Relaxed point defects in Ba2TeMgO6 (Fm-3m)

Each is one defect in a periodic cell, named by the atoms that it adds and removes. Nearby atoms may have rearranged, and its site needn't be the most stable one. Unless it was free, the lattice is the bulk crystal's, which may come from another functional.

One O vacancy (Ba12Mg6O35Te6, charge +2), loosely relaxed in r2SCAN:
59
Lattice="8.1375 4.0687 -4.0687 4.0687 -8.1375 -4.0687 -4.0687 -4.0687 -8.1375" pbc="T T T"
Ba 6.051 -6.064 -14.196
Te 4.058 -8.16 -12.215
O 6.005 -8.182 -12.236
O 2.125 -8.149 -12.206
O 4.077 -6.22 -12.215
O 8.127 -6 -12.215
Mg 4.066 -4.11 -12.196
O 6.182 -4.06 -12.218
Te 8.117 -4.053 -12.208
O 4.178 -1.866 -12.21
O 4.078 -8.158 -10.284
O 8.129 -4.059 -10.278
O 4.181 -0.001 -10.345
Ba 2.053 -6.119 -10.193
Ba 6.101 -6.122 -10.184
O -0.051 -4.065 -10.221
Ba 2.043 -10.105 -10.117
O -0.006 -8.132 -10.079
O 4.08 -4.065 -10.074
Ba 2.011 -2.071 -10.138
Ba 6.106 -2.089 -10.121
Mg 4.091 -8.124 -8.18
Te 8.117 -0.001 -8.157
O 1.93 -8.112 -8.125
O -0.052 -6.157 -8.139
O 8.137 -6.2 -8.125
O 4.077 -6.008 -8.133
Mg 0.239 -4.069 -8.141
O 2.176 -4.071 -8.138
Te 4.094 -4.071 -8.137
O 6.021 -4.07 -8.139
Mg 8.08 -4.071 -8.138
O 10.152 -4.062 -8.146
Te 11.991 -4.068 -8.143
O 4.08 -2.134 -8.144
O -0.05 -1.988 -8.144
O 8.128 -1.932 -8.15
Mg 4.066 -0.014 -8.097
O 6.182 0.009 -8.149
Ba 6.116 -6.049 -6.16
O 4.077 -4.076 -6.201
O 8.126 0.005 -6.209
Ba 2.008 -6.067 -6.143
O -0.052 -4.071 -6.052
Ba 2.052 -2.016 -6.091
Ba 6.101 -2.026 -6.087
Ba 6.05 1.988 -6.145
O 8.137 -4.084 -6.009
O 4.077 0.005 -5.989
O 4.184 -8.137 -5.94
O 4.186 -6.271 -4.074
O 1.93 -4.085 -4.098
Mg 4.091 -4.026 -4.086
O -0.005 -2.131 -4.078
O 4.078 -1.925 -4.051
O 2.124 -0.003 -4.061
Te 4.058 0.007 -4.049
O 6.004 0.026 -4.027
Ba 2.043 -2.093 -2.103

One Ba vacancy (Ba11Mg6O36Te6, charge -2), loosely relaxed in r2SCAN:
59
Lattice="8.1375 4.0687 -4.0687 4.0687 -8.1375 -4.0687 -4.0687 -4.0687 -8.1375" pbc="T T T"
Ba 6.142 -6.104 -14.247
O 2.146 -8.087 -12.262
Te 4.065 -8.147 -12.203
O 6.019 -8.124 -12.223
O 4.083 -6.192 -12.222
O 8.089 -5.989 -12.156
Mg 4.08 -4.069 -12.225
O 6.193 -4.052 -12.194
O 4.055 -1.947 -12.229
O 4.119 -8.088 -10.283
O -0.002 -4.069 -10.275
O 8.123 -4.052 -10.264
O 4.02 -0.052 -10.291
Ba 2.022 -6.146 -10.163
Ba 6.104 -6.104 -10.183
Ba 2.039 -2.028 -10.177
Ba 6.109 -1.984 -10.185
O -0.048 -8.084 -10.067
O 4.071 -4.069 -10.08
Mg 3.999 -8.213 -8.209
O -2.141 -4.117 -8.19
O 10.262 -4.084 -8.163
O 0.05 -1.929 -8.194
Mg 4.136 0.078 -8.218
Te 0.009 -8.138 -8.149
O 1.927 -8.087 -8.094
O -0.014 -6.187 -8.128
O 8.141 -6.203 -8.145
O 4.067 -6.005 -8.143
O 2.129 -4.062 -8.146
Te 4.066 -4.067 -8.141
O 6.007 -4.072 -8.14
Mg 8.149 -4.059 -8.146
Mg -0.072 -4.005 -8.071
O 4.075 -2.13 -8.147
O 8.149 -1.944 -8.129
O 6.215 -0.048 -8.096
O 4.073 -4.069 -6.203
O 8.149 -0.013 -6.2
Ba 6.111 2.042 -6.16
Ba 2.036 -6.102 -6.108
Ba 6.092 -6.114 -6.066
Ba 2.005 -2.036 -6.11
Ba 6.112 -2.035 -6.111
O 4.06 -8.152 -6.024
O 0.053 -4.116 -6.001
O 8.153 -4.056 -6.021
O 4.075 0.002 -6.012
Te 4.077 -8.132 -4.072
O 4.025 -6.214 -4.126
Te -0.003 -4.06 -4.085
O 1.949 -4.085 -4.058
O 4.072 -1.942 -4.074
O 2.129 0.002 -4.08
Te 4.066 -0.005 -4.075
O 6.007 -0.006 -4.073
Mg 4.131 -4.142 -3.999
O 0.052 -2.143 -4.031
Ba 2.036 -2.037 -2.041

One Te vacancy (Ba12Mg6O36Te5, charge -6), loosely relaxed in r2SCAN:
59
Lattice="8.1375 4.0687 -4.0687 4.0687 -8.1375 -4.0687 -4.0687 -4.0687 -8.1375" pbc="T T T"
Ba 6.316 -6.297 -14.455
Mg 4.115 -4.164 -12.256
O 2.148 -8.054 -12.165
Te 4.069 -8.124 -12.194
O 4.071 -6.186 -12.164
O 8.148 -5.985 -12.152
O 6.217 -4.114 -12.202
O 4.061 -2.266 -12.214
O 5.99 -8.096 -12.124
Ba 1.823 -10.387 -10.365
Ba 2.255 -1.802 -10.404
Ba 5.907 -1.805 -10.402
O 4.067 -8.095 -10.256
O 0.044 -4.109 -10.313
O 8.093 -4.063 -10.282
Ba 6.129 -6.076 -10.171
O -0.01 -8.082 -10.055
Ba 2.008 -6.103 -10.144
O 4.076 -4.108 -10.059
O 4.062 0.006 -9.943
Mg 4.023 -8.186 -8.233
O 1.922 -8.135 -8.184
O 8.096 -6.243 -8.179
O 4.061 -5.989 -8.177
Mg 8.026 -4.055 -8.152
Te 0.001 -8.132 -8.134
O 0.045 -6.212 -8.132
O -1.791 -4.06 -8.149
Mg 0.113 -4.082 -8.125
O 2.139 -4.06 -8.148
Te 4.07 -4.069 -8.138
O 5.999 -4.078 -8.131
O 9.93 -4.076 -8.131
O 4.076 -2.149 -8.101
O 0.043 -1.895 -8.099
O 8.092 -1.926 -8.146
O 6.217 -0.004 -8.092
Mg 4.115 0.048 -8.045
O 4.078 -8.142 -6.335
O 4.061 -4.031 -6.218
O 8.148 -0.057 -6.223
Ba 2.008 -2.063 -6.106
Ba 6.129 -2.039 -6.133
O 0.045 -4.075 -5.996
O 8.094 -4.028 -5.965
O 4.071 -0.043 -6.022
Ba 2.23 -6.332 -5.877
Ba 5.885 -6.332 -5.875
Ba 6.318 2.249 -5.912
O 2.148 -0.042 -4.153
O 4.077 -5.873 -4.064
Te 0 -4.074 -4.076
O 1.922 -4.025 -4.075
O -0.009 -2.153 -4.124
O 4.067 -1.952 -4.113
O 5.99 -0.084 -4.112
Te 4.069 -0.014 -4.084
Mg 4.023 -3.975 -4.021
Ba 1.821 -1.844 -1.822

One Te vacancy (Ba12Mg6O36Te5, charge -5, atomic moments summing to 0.8 μB), loosely relaxed in r2SCAN:
59
Lattice="8.1375 4.0687 -4.0687 4.0687 -8.1375 -4.0687 -4.0687 -4.0687 -8.1375" pbc="T T T"
Ba 6.305 -6.288 -14.443
O 2.147 -8.069 -12.178
Te 4.069 -8.125 -12.195
O 4.072 -6.189 -12.174
O 8.146 -5.997 -12.172
Mg 4.113 -4.162 -12.241
O 6.216 -4.111 -12.205
O 4.065 -2.241 -12.21
O 5.992 -8.109 -12.14
Ba 1.837 -10.369 -10.356
Ba 2.217 -1.842 -10.366
Ba 5.942 -1.844 -10.365
O 4.067 -8.104 -10.259
O 0.034 -4.099 -10.306
O 8.104 -4.072 -10.285
Ba 2.013 -6.106 -10.155
Ba 6.124 -6.087 -10.175
O -0.01 -8.101 -10.067
O 4.076 -4.101 -10.06
O 4.066 0.001 -9.967
Mg 4.023 -8.172 -8.232
O 1.921 -8.136 -8.182
O 8.105 -6.237 -8.17
O 4.061 -5.99 -8.17
Mg 8.023 -4.056 -8.153
Te 0 -8.14 -8.142
O 0.033 -6.214 -8.14
O -1.808 -4.064 -8.144
Mg 0.115 -4.082 -8.125
O 2.139 -4.061 -8.146
Te 4.069 -4.069 -8.139
O 5.999 -4.077 -8.132
O 9.946 -4.074 -8.134
O 4.077 -2.148 -8.108
O 0.034 -1.901 -8.109
O 8.105 -1.924 -8.136
O 6.218 -0.003 -8.095
Mg 4.115 0.033 -8.046
O 4.073 -8.139 -6.312
O 4.062 -4.037 -6.218
O 8.148 -0.037 -6.21
Ba 2.013 -2.052 -6.102
Ba 6.125 -2.035 -6.121
O 0.033 -4.067 -5.993
O 8.105 -4.038 -5.972
O 4.072 -0.034 -6.019
Ba 2.196 -6.294 -5.914
Ba 5.921 -6.296 -5.912
Ba 6.302 2.232 -5.923
O 4.073 -5.896 -4.068
Te 0.002 -4.066 -4.067
O 1.923 -4.027 -4.072
O -0.008 -2.141 -4.105
O 4.066 -1.949 -4.103
O 5.991 -0.069 -4.1
O 2.146 -0.03 -4.138
Te 4.069 -0.013 -4.083
Mg 4.025 -3.976 -4.036
Ba 1.834 -1.849 -1.835

One interstitial Ba atom (Ba13Mg6O36Te6, charge +2), loosely relaxed in r2SCAN:
61
Lattice="8.1375 4.0687 -4.0687 4.0687 -8.1375 -4.0687 -4.0687 -4.0687 -8.1375" pbc="T T T"
Ba 6.141 -6.041 -14.519
O 5.946 -8.326 -12.417
O 3.915 -6.255 -12.422
O 8.312 -5.964 -12.382
O 6.245 -3.924 -12.362
Te 3.985 -8.225 -12.271
Mg 3.996 -3.977 -12.285
O 4.028 -1.967 -12.155
Te 4.053 -0.052 -12.16
O 2.085 -8.201 -12.141
Ba 6.103 -6.159 -11.45
O 4.185 -8.017 -10.323
O 8.027 -4.197 -10.287
O 0.077 -4.168 -10.18
O 4.062 -0.015 -10.249
Ba 2.056 -10.188 -10.144
O 0.086 -8.044 -10.088
Ba 2.118 -6.105 -10.133
Ba 2.057 -2.088 -10.138
Ba 6.112 -2.063 -10.15
O 4.181 -4.168 -9.958
Ba 6.18 -5.998 -8.791
Te 0.086 -8.059 -8.177
Mg 4.18 -0.09 -8.202
O 1.987 -8.089 -8.078
O -2.146 -4.123 -8.08
Mg 0.017 -4.098 -8.081
O 10.257 -4.058 -8.117
O 2.087 -4.012 -8.102
O 3.984 -2.071 -8.098
O -0.07 -1.994 -8.067
O 8.156 -1.919 -8.125
O 6.195 -0.017 -8.114
Mg 4.008 -8.215 -8.012
O 0.066 -6.169 -8.047
Te 3.978 -3.969 -8.007
Mg 8.251 -3.939 -8.039
O 8.371 -6.269 -7.921
O 3.939 -5.958 -7.88
O 5.938 -3.82 -7.906
O 8.127 0.023 -6.205
Ba 2.022 -6.067 -6.06
O 3.969 -3.986 -6.1
Ba 6.073 -1.992 -6.078
Ba 6.067 2.033 -6.076
O 8.013 -4.192 -6.037
O -0.011 -4.06 -5.973
Ba 1.999 -1.977 -6.045
O 4.055 -8.173 -5.941
O 3.962 0.119 -5.914
Ba 6.04 -6.179 -5.744
Te -0.016 -4.039 -4.058
O -0.037 -2.111 -4.06
O 4.118 -1.966 -4.061
O 4.064 -6.225 -4.03
O 1.927 -4.028 -4.047
Mg 4.07 -4.002 -4.042
Te 4.156 -0.083 -3.955
O 6.062 -0.081 -4.046
O 2.168 -0.121 -3.843
Ba 2.043 -2.034 -2.006

One interstitial Mg atom (Ba12Mg7O36Te6, charge +2), loosely relaxed in r2SCAN:
61
Lattice="8.1375 4.0687 -4.0687 4.0687 -8.1375 -4.0687 -4.0687 -4.0687 -8.1375" pbc="T T T"
Ba 6.102 -6.086 -14.311
O 6.012 -8.15 -12.263
O 4.059 -6.189 -12.275
O 8.164 -5.984 -12.275
Mg 4.035 -4.024 -12.255
O 6.213 -4.034 -12.282
Te 4.068 -8.137 -12.206
O 4.042 -1.96 -12.197
Te 4.035 -0.043 -12.162
O 2.124 -8.123 -12.15
Ba 6.127 -6.075 -10.668
O 4.119 -8.079 -10.283
O 8.121 -4.081 -10.312
O -0.023 -4.039 -10.281
Ba 2.053 -6.097 -10.181
Ba 2.015 -2.039 -10.163
Ba 6.117 -2.043 -10.18
O 4.036 -0.044 -10.247
Ba 2.036 -10.184 -10.1
O 0.033 -8.09 -10.096
O 4.092 -4.096 -10.064
Te 0.033 -8.092 -8.181
O 8.041 -6.176 -8.156
Mg 8.186 -4.01 -8.154
Mg 4.111 -0.042 -8.173
Mg 4.023 -8.191 -8.126
O 1.962 -8.111 -8.143
O 0.026 -6.174 -8.145
Mg 6.106 -6.099 -8.137
O 4.17 -6.027 -8.12
O 6.034 -4.164 -8.141
O -2.144 -4.101 -8.06
Mg 0.034 -4.111 -8.087
O 2.145 -4.098 -8.133
Te 4.056 -4.052 -8.134
O 10.244 -4.092 -8.131
O 4.103 -2.145 -8.136
O 0.009 -1.947 -8.069
O 8.137 -1.942 -8.136
O 6.201 -0.004 -8.141
O 4.094 -4.087 -6.203
O 8.125 0.005 -6.21
Ba 2.05 -6.103 -6.089
Ba 2.022 -2.03 -6.094
Ba 6.115 -2.038 -6.111
Ba 6.09 2.038 -6.119
O 4.086 -8.122 -5.962
O 0.013 -4.072 -5.996
O 8.087 -4.126 -5.992
O 4.044 0.02 -6.004
Ba 6.078 -6.131 -5.605
Te 0.001 -4.067 -4.069
O 1.938 -4.063 -4.065
O 0.002 -2.123 -4.069
O 4.034 -1.921 -4.071
Te 4.083 -0.014 -4.073
O 5.993 0.031 -4.074
O 2.105 0.101 -4.065
O 4.042 -6.219 -3.997
Mg 4.027 -4.025 -4.031
Ba 2.02 -2.024 -2.026

One interstitial Mg atom (Ba12Mg7O36Te6, charge +1, atomic moments summing to 0.8 μB), loosely relaxed in r2SCAN:
61
Lattice="8.1375 4.0687 -4.0687 4.0687 -8.1375 -4.0687 -4.0687 -4.0687 -8.1375" pbc="T T T"
Ba 6.101 -6.088 -14.311
O 6.026 -8.147 -12.266
O 4.062 -6.175 -12.278
O 8.164 -5.986 -12.282
Mg 4.04 -4.025 -12.255
O 6.21 -4.033 -12.288
Te 4.068 -8.137 -12.206
O 4.043 -1.961 -12.201
Te 4.035 -0.044 -12.16
O 2.111 -8.126 -12.147
Ba 6.124 -6.076 -10.671
O 4.118 -8.078 -10.269
O 8.124 -4.079 -10.313
Ba 2.063 -6.086 -10.183
O -0.024 -4.039 -10.242
Ba 2.006 -2.05 -10.16
Ba 6.112 -2.053 -10.173
O 4.034 -0.041 -10.243
Ba 2.038 -10.182 -10.103
O 0.035 -8.094 -10.1
O 4.093 -4.096 -10.101
Te 0.034 -8.091 -8.183
O 8.039 -6.143 -8.154
Mg 4.108 -0.038 -8.173
Mg 4.024 -8.187 -8.129
O 1.965 -8.114 -8.144
O 0.025 -6.173 -8.143
O 4.169 -6.06 -8.119
Mg 6.104 -6.101 -8.137
O 6.065 -4.166 -8.142
O -2.141 -4.102 -8.055
Mg 0.029 -4.11 -8.088
O 2.111 -4.092 -8.13
O 10.241 -4.089 -8.131
Te 4.047 -4.045 -8.132
Mg 8.183 -4.016 -8.147
O 4.095 -2.112 -8.133
O 0.008 -1.961 -8.067
O 8.138 -1.945 -8.137
O 6.2 -0.002 -8.146
O 4.087 -4.081 -6.164
O 8.124 0.009 -6.208
Ba 2.055 -6.095 -6.095
Ba 2.035 -2.024 -6.095
Ba 6.102 -2.043 -6.11
Ba 6.083 2.029 -6.112
O 4.082 -8.125 -5.961
O 0.013 -4.075 -5.998
O 8.089 -4.126 -6.006
O 4.051 0.014 -6.042
Ba 6.082 -6.128 -5.603
Te 0.001 -4.067 -4.069
O 1.938 -4.064 -4.06
O -0.001 -2.121 -4.069
O 4.044 -1.954 -4.073
Te 4.091 -0.021 -4.073
O 6.027 0.025 -4.076
O 2.073 0.101 -4.064
O 4.042 -6.218 -3.993
Mg 4.03 -4.028 -4.032
Ba 2.025 -2.014 -2.034

One interstitial Te atom (Ba12Mg6O36Te7, charge +6), loosely relaxed in r2SCAN:
61
Lattice="8.1375 4.0687 -4.0687 4.0687 -8.1375 -4.0687 -4.0687 -4.0687 -8.1375" pbc="T T T"
Ba 6.103 -6.091 -14.204
O 4.076 -6.352 -12.374
O 5.919 -8.281 -12.272
Mg 4.109 -4.099 -12.291
O 2.11 -8.089 -12.177
O 8.137 -5.986 -12.215
O 6.194 -4.046 -12.239
Te 4.022 -8.236 -12.064
O 4.001 -2.079 -12.126
Te 3.979 -0.199 -12.076
Ba 6.082 -6.094 -10.467
O 8.146 -3.994 -10.341
O 4.09 -8.129 -10.191
Ba 6.122 -2.063 -10.181
O 4.04 -0.105 -10.18
O -0.004 -8.12 -10.091
Ba 2.052 -6.174 -10.123
Ba 2.229 -2.108 -10.054
Ba 1.998 -10.214 -10.039
O 4.13 -4.234 -9.997
O 8.528 -6.17 -8.57
Mg 8.425 -3.746 -8.456
Te -0.006 -8.098 -8.183
O 1.93 -8.103 -8.161
O 6.379 -7.527 -8.153
O -0.005 -6.146 -8.221
O 6.323 -4.5 -8.165
O 4.257 -2.298 -8.157
Mg 4.164 0.011 -8.177
Mg 3.967 -8.119 -8.113
Te 3.96 -4.169 -8.1
O 2.071 -4.091 -8.131
O -0.164 -1.991 -8.104
O 8.142 -1.907 -8.117
O 6.232 0.011 -8.124
O -2.223 -4.151 -8.033
Mg -0.084 -4.092 -7.978
O 10.248 -4.142 -8.033
O 4.091 -6.051 -7.948
Te 7.239 -5.903 -7.297
O 8.084 -4.544 -6.298
Ba 6.228 2.057 -6.282
O 4.068 -4.031 -6.176
Ba 6.205 -2.123 -6.208
O 8.155 0.007 -6.209
Ba 1.967 -6.063 -6.14
Ba 1.973 -2.112 -6.123
O 4.062 -0.174 -6.111
O 0.001 -4.07 -5.979
O 4.003 -8.197 -5.883
Ba 5.445 -6.112 -5.392
Te 4.248 -0.139 -4.28
O 1.938 -4.069 -4.078
Te 0.025 -4.038 -4.061
O 0.084 -2.078 -4.085
O 6.075 -0.192 -4.083
Mg 3.903 -3.919 -3.918
O 3.869 -1.892 -3.905
O 3.886 -6.276 -3.839
O 4.006 0.592 -2.358
Ba 1.951 -2.049 -1.943

One interstitial Te atom (Ba12Mg6O36Te7, charge +4), loosely relaxed in r2SCAN:
61
Lattice="8.1375 4.0687 -4.0687 4.0687 -8.1375 -4.0687 -4.0687 -4.0687 -8.1375" pbc="T T T"
Ba 6.103 -6.104 -14.242
O 6.038 -8.148 -12.267
O 4.085 -6.187 -12.279
Mg 4.08 -4.04 -12.273
O 6.24 -4.007 -12.255
Te 4.114 -8.119 -12.166
O 8.2 -5.97 -12.238
O 3.999 -2.018 -12.205
Te 3.993 -0.125 -12.113
O 2.144 -8.011 -12.037
Ba 6.146 -6.071 -10.644
O -0.144 -3.924 -10.435
O 4.14 -8.089 -10.26
O 8.189 -4.029 -10.313
Ba 2.061 -6.126 -10.181
Ba 6.141 -2.053 -10.171
Ba 1.969 -2.031 -10.16
O 3.999 -0.126 -10.207
O 0.046 -8.099 -10.064
O 4.044 -4.066 -10.089
Ba 2.038 -10.214 -9.911
O 7.996 -6.14 -8.408
O 6.114 -4.245 -8.375
O 4.288 -6.077 -8.337
Mg 3.987 -8.259 -8.173
Te 0.051 -8.076 -8.158
O 0.064 -6.16 -8.169
Te 4.003 -4.011 -8.21
Mg 8.278 -3.939 -8.248
Mg 4.119 -0.051 -8.179
O 1.992 -8.092 -8.14
O 2.136 -4.152 -8.121
O 10.222 -4.185 -8.123
O 4.141 -2.154 -8.121
O 8.166 -1.959 -8.111
O 6.234 -0.027 -8.115
Te 8.173 -0.022 -8.111
Mg 0.063 -4.172 -7.959
O 0.138 -1.962 -7.955
O -2.166 -4.265 -7.935
Te 6.17 -6.091 -7.679
O 4.252 -4.245 -6.338
O 8.162 -0.012 -6.198
Ba 2.092 -6.134 -6.053
Ba 2.02 -2.057 -6.091
Ba 6.182 -2.092 -6.119
Ba 6.138 2.028 -6.145
O 8.023 -4.215 -5.968
O 0.042 -4.091 -5.957
O 4.104 -0.061 -6.046
O 4.139 -8.095 -5.927
Ba 6.065 -6.151 -4.952
O 2.089 0.175 -4.293
Te 4.16 -0.11 -4.168
O 1.966 -4.073 -4.065
O 4.007 -1.972 -4.078
O 6.021 0.015 -4.089
O 0.04 -2.137 -4.046
O 3.894 -6.288 -3.862
Mg 3.98 -4.026 -3.906
Ba 2.014 -2.026 -1.976

One interstitial Te atom (Ba12Mg6O36Te7, charge +3, atomic moments summing to 0.9 μB), loosely relaxed in r2SCAN:
61
Lattice="8.1375 4.0687 -4.0687 4.0687 -8.1375 -4.0687 -4.0687 -4.0687 -8.1375" pbc="T T T"
Ba 6.096 -6.109 -14.259
O 6.041 -8.142 -12.253
O 4.103 -6.188 -12.282
Mg 4.093 -4.047 -12.271
O 6.233 -4.007 -12.274
Te 4.11 -8.12 -12.172
O 8.193 -5.968 -12.246
O 3.985 -2.021 -12.198
O 2.154 -8.02 -12.05
Te 3.985 -0.123 -12.111
Ba 6.155 -6.069 -10.657
O 4.12 -8.071 -10.266
O 8.172 -4.01 -10.331
Ba 2.08 -6.133 -10.167
O -0.081 -4 -10.241
Ba 6.129 -2.052 -10.178
Ba 1.95 -2.048 -10.156
O 3.981 -0.124 -10.202
O 0.043 -8.109 -10.074
O 4.047 -4.059 -10.074
Ba 2.041 -10.218 -9.944
O 7.941 -5.948 -8.446
O 4.249 -6.029 -8.281
O 6.057 -4.203 -8.315
Mg 8.258 -3.933 -8.259
Mg 3.974 -8.239 -8.19
Te 0.047 -8.076 -8.17
O 0.064 -6.169 -8.172
Te 4.014 -4.013 -8.182
Mg 4.112 -0.072 -8.167
O 1.988 -8.105 -8.142
O 10.216 -4.179 -8.121
O 2.143 -4.137 -8.106
O 4.12 -2.148 -8.126
O 8.172 -1.954 -8.134
O 6.239 -0.027 -8.144
Mg 0.089 -4.179 -8.021
O -2.186 -4.27 -7.928
O 0.147 -1.944 -7.943
Te 6.192 -6.116 -7.702
O 4.212 -4.2 -6.288
O 8.162 -0.011 -6.215
Ba 2.101 -6.128 -6.061
Ba 6.192 -2.114 -6.136
Ba 2.037 -2.031 -6.081
O 4.164 -0.105 -6.087
Ba 6.119 2.01 -6.137
O 8.048 -4.205 -5.966
O 0.051 -4.091 -5.982
O 4.119 -8.105 -5.915
Ba 6.077 -6.169 -4.96
O 1.923 0.225 -4.305
Te 0.037 -4.085 -4.061
O 1.966 -4.068 -4.069
O 0.033 -2.135 -4.059
O 4.077 -2.054 -4.073
Te 4.243 -0.181 -4.127
O 6.121 -0.074 -4.077
O 3.901 -6.287 -3.866
Mg 3.986 -4.048 -3.939
Ba 2.015 -1.999 -1.989

O in place of one Ba atom (Ba11Mg6O37Te6, charge -2), loosely relaxed in r2SCAN:
60
Lattice="8.1375 4.0687 -4.0687 4.0687 -8.1375 -4.0687 -4.0687 -4.0687 -8.1375" pbc="T T T"
Ba 6.207 -6.158 -14.216
O 2.148 -8.079 -12.262
Te 4.058 -8.145 -12.161
O 4.086 -6.184 -12.201
Mg 4.1 -4.071 -12.219
O 6.188 -4.045 -12.171
O 4.121 -1.834 -12.194
O 5.977 -8.122 -12.085
O 8.08 -5.981 -12.09
O 4.635 0.564 -10.59
O 0.068 -4.061 -10.288
O 4.059 -8.079 -10.244
Ba 2.025 -6.145 -10.158
Ba 6.081 -6.073 -10.153
O 8.137 -4.014 -10.247
Ba 2.012 -2.054 -10.174
Ba 6.055 -1.915 -10.167
O -0.057 -8.126 -10.067
O 4.066 -4.018 -10.071
O 3.772 -0.276 -9.787
O -2.068 -4.074 -8.525
Mg 3.973 -8.226 -8.237
O -0.034 -6.183 -8.154
O 8.188 -6.178 -8.161
O 6.021 -4.039 -8.153
Mg 8.167 -4.022 -8.155
O 0.041 -1.924 -8.174
Te -0.003 -8.132 -8.135
O 1.909 -8.075 -8.101
O 4.074 -5.978 -8.15
O 2.123 -4.061 -8.133
Mg -0.069 -3.991 -8.101
Te 4.069 -4.046 -8.122
O 10.374 -4.016 -8.129
O 8.16 -1.945 -8.108
O 4.066 -2.143 -8.047
O 6.225 -0.05 -8.03
Mg 4.126 0.064 -7.936
O 4.004 -8.208 -6.187
Ba 1.997 -6.061 -6.156
Ba 6.168 -6.038 -6.157
O 4.084 -4.05 -6.199
O 8.195 0 -6.183
Ba 6.121 2.052 -6.162
Ba 1.991 -2.044 -6.093
Ba 6.148 -2.047 -6.085
O 0.01 -4.124 -6.001
O 8.196 -4.048 -5.998
O 4.094 0.007 -5.977
O 4.072 -6.15 -4.458
Te 4.165 -8.047 -4.31
Te 0.005 -4.068 -4.071
O 1.955 -4.102 -4.085
O 4.102 -1.931 -4.07
O 2.169 0.018 -4.074
Te 4.101 0.007 -4.065
O 6.045 0.019 -4.095
Mg 4.145 -4.149 -4.045
O 0.065 -2.155 -4.04
Ba 2.079 -2.078 -2.09

O in place of one Ba atom (Ba11Mg6O37Te6, charge -4), loosely relaxed in r2SCAN:
60
Lattice="8.1375 4.0687 -4.0687 4.0687 -8.1375 -4.0687 -4.0687 -4.0687 -8.1375" pbc="T T T"
Ba 6.261 -6.184 -14.291
Mg 4.115 -4.122 -12.255
O 4.106 -2.179 -12.292
O 2.143 -8.07 -12.242
Te 4.053 -8.145 -12.165
O 4.07 -6.189 -12.189
O 6.202 -4.099 -12.213
Te 8.135 -4.082 -12.202
O 5.972 -8.101 -12.113
O 8.082 -5.979 -12.014
O 0.094 -4.067 -10.31
O 8.058 -3.981 -10.273
Ba 2.081 -1.977 -10.301
O 4.069 -8.085 -10.237
Ba 2.017 -6.155 -10.152
Ba 6.086 -6.073 -10.163
Ba 6.019 -1.856 -10.243
O 4.88 0.848 -10.248
O -0.039 -8.118 -10.063
O 4.055 -4.081 -10.068
O 3.872 -0.166 -9.813
O -1.932 -4.082 -8.489
Mg 3.983 -8.227 -8.197
O -0.015 -6.196 -8.169
O 8.129 -6.227 -8.184
O 6.01 -4.06 -8.151
Mg 8.1 -4.008 -8.191
O 10.045 -4.034 -8.212
O 0.071 -1.916 -8.184
O 8.111 -1.933 -8.155
O 1.914 -8.086 -8.079
O 4.063 -5.985 -8.133
O 2.114 -4.064 -8.144
Te 4.06 -4.054 -8.14
Mg -0.009 -3.993 -8.114
O 4.06 -2.151 -8.117
Te 8.125 -0.002 -8.145
O 6.226 -0.058 -7.968
Mg 4.195 0.132 -7.969
O 4.083 -8.134 -6.176
O 4.075 -4.007 -6.225
O 8.221 -0.08 -6.215
Ba 1.997 -6.124 -6.091
Ba 6.147 -6.075 -6.119
Ba 1.976 -2.046 -6.109
Ba 6.146 -2.048 -6.114
Ba 6.181 2.104 -6.05
O 0.019 -4.104 -6.005
O 8.148 -4.041 -5.984
O 4.057 -0.044 -5.998
O 4.052 -6.02 -4.425
Te 4.219 -7.986 -4.189
O 1.942 -4.084 -4.104
O 4.072 -1.966 -4.074
O 2.15 -0.024 -4.083
Te 4.081 -0.026 -4.077
O 6.009 -0.049 -4.126
Mg 4.125 -4.1 -4.038
O 0.049 -2.155 -4.023
Ba 2.01 -2.081 -2.026

O in place of one Ba atom (Ba11Mg6O37Te6, charge -1, atomic moments summing to 0.9 μB), loosely relaxed in r2SCAN:
60
Lattice="8.1375 4.0687 -4.0687 4.0687 -8.1375 -4.0687 -4.0687 -4.0687 -8.1375" pbc="T T T"
Ba 6.124 -6.076 -14.227
O 2.152 -8.083 -12.269
Te 4.061 -8.15 -12.188
O 6.006 -8.12 -12.157
O 4.092 -6.19 -12.217
Mg 4.091 -4.078 -12.215
O 6.195 -4.047 -12.179
O 4.117 -1.824 -12.168
O 8.085 -5.992 -12.106
O 4.626 0.547 -10.535
O 4.104 -8.087 -10.274
O 0.039 -4.064 -10.269
O 8.149 -4.024 -10.251
Ba 2.032 -6.16 -10.167
Ba 6.086 -6.075 -10.155
Ba 1.991 -2.076 -10.179
Ba 6.138 -2.003 -10.171
O -0.056 -8.131 -10.073
O 4.07 -4.022 -10.086
O 3.822 -0.229 -9.747
O -2.099 -4.07 -8.428
Mg 3.978 -8.23 -8.261
O -0.024 -6.192 -8.151
O 4.071 -5.976 -8.158
O 6.018 -4.043 -8.16
Mg 8.163 -4.03 -8.151
O 0.049 -1.925 -8.191
Te 0.013 -8.147 -8.148
O 1.92 -8.085 -8.11
O 8.18 -6.182 -8.15
O 2.129 -4.051 -8.146
Mg -0.065 -3.99 -8.098
Te 4.07 -4.048 -8.146
O 10.382 -4.015 -8.099
O 4.075 -2.124 -8.099
O 8.155 -1.939 -8.118
O 6.211 -0.047 -8.043
Mg 4.144 0.086 -7.877
O 4.017 -8.176 -6.2
Ba 1.997 -6.048 -6.163
Ba 6.165 -6.035 -6.153
O 4.081 -4.046 -6.215
O 8.18 0.006 -6.185
Ba 6.115 2.049 -6.167
Ba 1.976 -2.047 -6.097
Ba 6.144 -2.047 -6.089
O 0.002 -4.118 -6.007
O 8.19 -4.047 -6.018
O 4.087 0.001 -5.959
Te 4.14 -8.067 -4.34
O 4.071 -6.166 -4.35
Te -0.012 -4.055 -4.083
O 1.945 -4.093 -4.084
O 4.095 -1.934 -4.064
O 2.163 0.013 -4.071
O 6.035 0.014 -4.077
Mg 4.148 -4.126 -4.036
O 0.056 -2.148 -4.038
Te 4.091 0.003 -4.05
Ba 2.084 -2.074 -2.089
